Relaxed structures: Fm-3m ScS(100) on Pmn21 Cu2ZnSiS4(010)

10 cells of ScS(100) on 3 of Cu2ZnSiS4(010), with [011] along [100]; the film is strained by −0.6% and −1.1% in the plane and +0.4% along its normal. The learned potential PET-MAD placed the film on the substrate, for up to three pairs of terminations. DFT then relaxed up to 6 Å on each side of the interface, with the rest of the substrate held and the rest of the film rigid, and the same atoms of each slab alone.

The interface (36 Cu, 122 S, 50 Sc, 18 Si and 18 Zn atoms), relaxed in r2SCAN+rVV10:
244
Lattice="0 7.283 0 -18.2957 0 0 0 0 44.8" pbc="T T F"
S -17.584 1.728 7.256
S -11.485 1.728 7.256
S -5.386 1.728 7.256
S -17.582 5.562 7.255
S -11.483 5.562 7.255
S -5.385 5.562 7.255
Cu -15.509 1.819 7.946
Cu -9.411 1.819 7.946
Cu -3.312 1.819 7.946
Cu -15.51 5.462 7.949
Cu -9.411 5.462 7.949
Cu -3.313 5.462 7.949
Si -18.221 0.003 8.34
S -14.282 0 8.275
Si -12.122 0.003 8.34
S -8.183 0 8.275
Si -6.024 0.003 8.34
S -2.085 0 8.275
Zn -18.162 3.647 8.478
Zn -12.063 3.647 8.478
Zn -5.965 3.647 8.478
S -14.443 3.641 8.617
S -8.345 3.641 8.617
S -2.246 3.641 8.617
S -17.541 0.004 10.39
Zn -15.201 0.002 10.435
S -11.442 0.004 10.39
Zn -9.102 0.002 10.435
S -5.343 0.004 10.39
Zn -3.004 0.002 10.435
Si -15.198 3.643 10.618
Si -9.099 3.643 10.618
Si -3.001 3.643 10.618
S -17.337 3.643 10.659
S -11.239 3.643 10.659
S -5.14 3.643 10.659
Cu -12.203 1.79 11.574
Cu -6.104 1.79 11.574
Cu -0.006 1.79 11.574
S -14.467 1.901 11.637
S -8.369 1.901 11.637
S -2.27 1.901 11.637
S -14.467 5.387 11.635
S -8.369 5.387 11.635
S -2.27 5.387 11.635
Cu -12.203 5.499 11.572
Cu -6.105 5.499 11.572
Cu -0.006 5.499 11.572
S -17.525 1.729 13.735
S -11.426 1.729 13.735
S -5.328 1.729 13.735
S -17.525 5.554 13.735
S -11.426 5.554 13.735
S -5.328 5.554 13.735
Cu -15.264 1.84 13.778
Cu -9.166 1.84 13.778
Cu -3.067 1.84 13.778
Cu -15.264 5.443 13.778
Cu -9.166 5.443 13.778
Cu -3.067 5.443 13.778
S -14.292 0 14.717
S -8.194 0 14.717
S -2.095 0 14.717
Si -18.25 0 14.781
Si -12.152 0 14.781
Si -6.053 0 14.781
Zn -18.258 3.642 14.9
S -14.494 3.642 14.948
Zn -12.16 3.642 14.9
S -8.395 3.642 14.948
Zn -6.061 3.642 14.9
S -2.297 3.642 14.948
S -17.543 0 16.795
Zn -15.209 0 16.843
S -11.445 0 16.795
Zn -9.11 0 16.843
S -5.346 0 16.795
Zn -3.012 0 16.843
S -17.341 3.642 17.026
Si -15.201 3.642 16.962
S -11.243 3.642 17.026
Si -9.103 3.642 16.962
S -5.144 3.642 17.026
Si -3.004 3.642 16.962
Cu -12.215 1.802 17.965
Cu -6.117 1.802 17.965
Cu -0.018 1.802 17.965
S -14.476 1.912 18.009
S -8.377 1.912 18.009
S -2.279 1.912 18.009
S -14.476 5.37 18.009
S -8.377 5.37 18.009
S -2.279 5.37 18.009
Cu -12.215 5.481 17.965
Cu -6.117 5.481 17.965
Cu -0.018 5.481 17.965
S -17.512 1.741 20.11
S -11.449 1.743 20.145
S -5.336 1.73 20.102
Cu -3.083 1.843 20.148
Cu -3.084 5.439 20.148
S -17.512 5.541 20.11
S -11.449 5.539 20.145
S -5.337 5.551 20.104
Cu -15.251 1.847 20.171
Cu -9.19 1.837 20.155
Cu -15.251 5.436 20.171
Cu -9.19 5.444 20.155
S -2.091 0 21.038
Si -18.248 -0.001 21.133
S -14.303 0 21.116
S -8.212 0 21.078
Si -6.072 0 21.143
Zn -6.109 3.64 21.235
Si -12.158 7.282 21.19
Zn -18.256 3.641 21.285
S -8.433 3.64 21.328
S -2.292 3.641 21.289
S -14.501 3.641 21.365
Zn -12.152 3.641 21.38
S -5.32 0.001 23.144
Zn -2.997 0.001 23.144
Zn -15.265 0.001 23.223
Zn -9.062 0.002 23.228
S -17.596 7.282 23.187
S -11.41 7.282 23.224
S -5.184 3.628 23.35
Si -3.049 3.641 23.283
Si -15.256 3.642 23.369
Si -9.024 3.641 23.386
S -17.41 3.641 23.459
S -11.193 3.64 23.536
Cu -12.344 1.824 24.117
Cu -0.251 1.82 24.08
Cu -12.343 5.457 24.12
Cu -6.137 5.464 24.123
Cu -0.254 5.461 24.08
Cu -6.126 1.802 24.184
S -14.543 1.89 24.388
S -8.311 1.882 24.386
S -2.444 1.9 24.383
S -14.542 5.395 24.388
S -8.312 5.401 24.384
S -2.447 5.384 24.383
S -5.583 0.004 26.767
S -16.561 0.004 26.901
S -12.895 0.005 26.896
S -5.583 3.646 26.863
S -9.284 0.004 27.003
S -1.894 0.004 27.012
S -16.567 3.646 26.957
S -12.887 3.646 26.974
Sc -14.735 1.832 27.117
Sc -7.456 1.835 27.08
Sc -3.711 1.832 27.069
S -9.295 3.646 27.07
S -1.886 3.646 27.097
Sc -14.735 5.46 27.117
Sc -7.454 5.457 27.081
Sc -3.712 5.46 27.071
Sc -11.087 1.819 27.226
Sc -0.085 1.821 27.217
Sc -11.087 5.473 27.226
Sc -0.085 5.472 27.217
Sc -5.598 0.005 29.458
Sc -5.591 3.646 29.509
Sc -16.561 0.004 29.57
Sc -12.907 0.004 29.553
Sc -9.248 0.004 29.614
Sc -1.919 0.004 29.614
S -7.41 1.823 29.633
S -3.768 1.822 29.626
Sc -16.565 3.646 29.589
Sc -12.902 3.646 29.598
Sc -9.249 3.647 29.646
S -7.41 5.469 29.634
S -3.768 5.47 29.628
S -14.732 1.824 29.662
S -11.084 1.821 29.691
S -0.086 1.821 29.686
Sc -1.913 3.646 29.654
S -14.732 5.468 29.662
S -11.084 5.471 29.692
S -0.086 5.471 29.686
S -16.565 0.005 32.239
S -12.906 0.005 32.239
S -9.246 0.005 32.239
S -5.587 0.005 32.239
S -1.928 0.005 32.239
Sc -14.735 1.825 32.239
Sc -11.076 1.825 32.239
Sc -7.417 1.825 32.239
Sc -3.758 1.825 32.239
Sc -0.099 1.825 32.239
S -16.565 3.646 32.239
S -12.906 3.646 32.239
S -9.246 3.646 32.239
S -5.587 3.646 32.239
S -1.928 3.646 32.239
Sc -14.735 5.467 32.239
Sc -11.076 5.467 32.239
Sc -7.417 5.467 32.239
Sc -3.758 5.467 32.239
Sc -0.099 5.467 32.239
S -14.736 1.821 34.785
S -11.077 1.821 34.785
S -7.418 1.821 34.785
S -3.759 1.821 34.785
S -0.1 1.821 34.785
S -14.736 5.462 34.785
S -11.077 5.462 34.785
S -7.418 5.462 34.785
S -3.759 5.462 34.785
S -0.1 5.462 34.785
Sc -16.564 0.001 34.872
Sc -12.905 0.001 34.872
Sc -9.245 0.001 34.872
Sc -5.586 0.001 34.872
Sc -1.927 0.001 34.872
Sc -16.564 3.642 34.872
Sc -12.905 3.642 34.872
Sc -9.245 3.642 34.872
Sc -5.586 3.642 34.872
Sc -1.927 3.642 34.872
Sc -14.736 1.82 37.25
Sc -11.076 1.82 37.25
Sc -7.417 1.82 37.25
Sc -3.758 1.82 37.25
Sc -0.099 1.82 37.25
Sc -14.736 5.461 37.25
Sc -11.076 5.461 37.25
Sc -7.417 5.461 37.25
Sc -3.758 5.461 37.25
Sc -0.099 5.461 37.25
S -16.565 -0.001 37.568
S -12.906 -0.001 37.568
S -9.247 -0.001 37.568
S -5.588 -0.001 37.568
S -1.929 -0.001 37.568
S -16.565 3.641 37.568
S -12.906 3.641 37.568
S -9.247 3.641 37.568
S -5.588 3.641 37.568
S -1.929 3.641 37.568

The strained slab of Fm-3m ScS(100) alone (50 S and 50 Sc atoms), relaxed in r2SCAN+rVV10:
100
Lattice="0 7.283 0 -18.2957 0 0 0 0 24" pbc="T T F"
S -16.562 0.009 6.634
S -12.903 0.009 6.634
S -9.244 0.009 6.634
S -5.585 0.009 6.634
S -1.926 0.009 6.634
S -16.562 3.651 6.634
S -12.903 3.651 6.635
S -9.244 3.651 6.634
S -5.585 3.651 6.634
S -1.926 3.651 6.634
Sc -14.733 1.83 6.997
Sc -11.074 1.83 6.997
Sc -7.415 1.83 6.997
Sc -3.755 1.83 6.997
Sc -0.096 1.83 6.997
Sc -14.733 5.471 6.997
Sc -11.074 5.471 6.997
Sc -7.415 5.471 6.997
Sc -3.756 5.471 6.997
Sc -0.096 5.471 6.997
Sc -16.562 0.009 9.327
Sc -12.903 0.009 9.327
Sc -9.244 0.009 9.327
Sc -5.585 0.009 9.327
Sc -1.926 0.01 9.327
Sc -16.562 3.651 9.327
Sc -12.903 3.652 9.327
Sc -9.244 3.652 9.327
Sc -5.585 3.651 9.327
Sc -1.926 3.651 9.327
S -14.732 1.83 9.458
S -11.073 1.831 9.458
S -7.414 1.831 9.458
S -3.755 1.831 9.458
S -0.096 1.831 9.458
S -14.732 5.472 9.458
S -11.073 5.472 9.458
S -7.414 5.472 9.458
S -3.755 5.472 9.458
S -0.096 5.472 9.458
S -16.562 0.012 12.005
S -12.903 0.012 12.005
S -9.244 0.012 12.005
S -5.585 0.012 12.005
S -1.926 0.012 12.005
Sc -14.733 1.833 12.005
Sc -11.074 1.833 12.005
Sc -7.414 1.833 12.005
Sc -3.755 1.833 12.005
Sc -0.096 1.833 12.005
S -16.562 3.654 12.005
S -12.903 3.654 12.005
S -9.244 3.654 12.005
S -5.585 3.654 12.005
S -1.926 3.654 12.005
Sc -14.733 5.475 12.005
Sc -11.074 5.475 12.005
Sc -7.414 5.475 12.005
Sc -3.755 5.475 12.005
Sc -0.096 5.475 12.005
Sc -16.561 0.008 14.639
Sc -12.902 0.008 14.639
Sc -9.243 0.008 14.639
Sc -5.584 0.008 14.639
Sc -1.925 0.008 14.639
S -14.734 1.829 14.552
S -11.075 1.829 14.552
S -7.415 1.829 14.552
S -3.756 1.829 14.552
S -0.097 1.829 14.552
Sc -16.561 3.65 14.639
Sc -12.902 3.65 14.639
Sc -9.243 3.65 14.639
Sc -5.584 3.65 14.639
Sc -1.925 3.65 14.639
S -14.734 5.47 14.552
S -11.075 5.47 14.552
S -7.415 5.47 14.552
S -3.756 5.47 14.552
S -0.097 5.47 14.552
Sc -14.733 1.828 17.016
Sc -11.074 1.828 17.016
Sc -7.415 1.828 17.016
Sc -3.756 1.828 17.016
Sc -0.097 1.828 17.016
Sc -14.733 5.469 17.016
Sc -11.074 5.469 17.016
Sc -7.415 5.469 17.016
Sc -3.756 5.469 17.016
Sc -0.097 5.469 17.016
S -16.563 0.007 17.334
S -12.904 0.007 17.334
S -9.245 0.007 17.334
S -5.585 0.007 17.334
S -1.926 0.007 17.334
S -16.563 3.649 17.334
S -12.904 3.649 17.334
S -9.245 3.649 17.334
S -5.585 3.649 17.334
S -1.926 3.649 17.334
